Relaxed crystal structures

BaAuBe (P63/mmc), relaxed in r2SCAN+rVV10:
{"group": "P6_3/mmc", "cell": {"a": 4.139, "c": 10.058}, "sites": [["Ba", "2a", 0, 0, 0], ["Au", "2c", "1/3", "2/3", 0.25], ["Be", "2d", "1/3", "2/3", 0.75]]}

BaAuAl (P63/mmc), relaxed in r2SCAN+rVV10:
{"group": "P6_3/mmc", "cell": {"a": 4.399, "c": 10.361}, "sites": [["Ba", "2a", 0, 0, 0], ["Au", "2c", "1/3", "2/3", 0.25], ["Al", "2d", "1/3", "2/3", 0.75]]}

BaPdAu (P63/mmc), relaxed in r2SCAN+rVV10:
{"group": "P6_3/mmc", "cell": {"a": 4.64, "c": 8.556}, "sites": [["Ba", "2a", 0, 0, 0], ["Au", "2c", "1/3", "2/3", 0.25], ["Pd", "2d", "1/3", "2/3", 0.75]]}

BaPtAu (P63/mmc), relaxed in r2SCAN+rVV10:
{"group": "P6_3/mmc", "cell": {"a": 4.614, "c": 8.624}, "sites": [["Ba", "2a", 0, 0, 0], ["Au", "2c", "1/3", "2/3", 0.25], ["Pt", "2d", "1/3", "2/3", 0.75]]}

BaLaAu (P63/mmc), relaxed in r2SCAN+rVV10:
{"group": "P6_3/mmc", "cell": {"a": 5.264, "c": 8.004}, "sites": [["Ba", "2a", 0, 0, 0], ["Au", "2c", "1/3", "2/3", 0.25], ["La", "2d", "1/3", "2/3", 0.75]]}

CaAuP (P63/mmc), relaxed in r2SCAN+rVV10:
{"group": "P6_3/mmc", "cell": {"a": 4.251, "c": 7.853}, "sites": [["Ca", "2a", 0, 0, 0], ["Au", "2c", "1/3", "2/3", 0.25], ["P", "2d", "1/3", "2/3", 0.75]]}
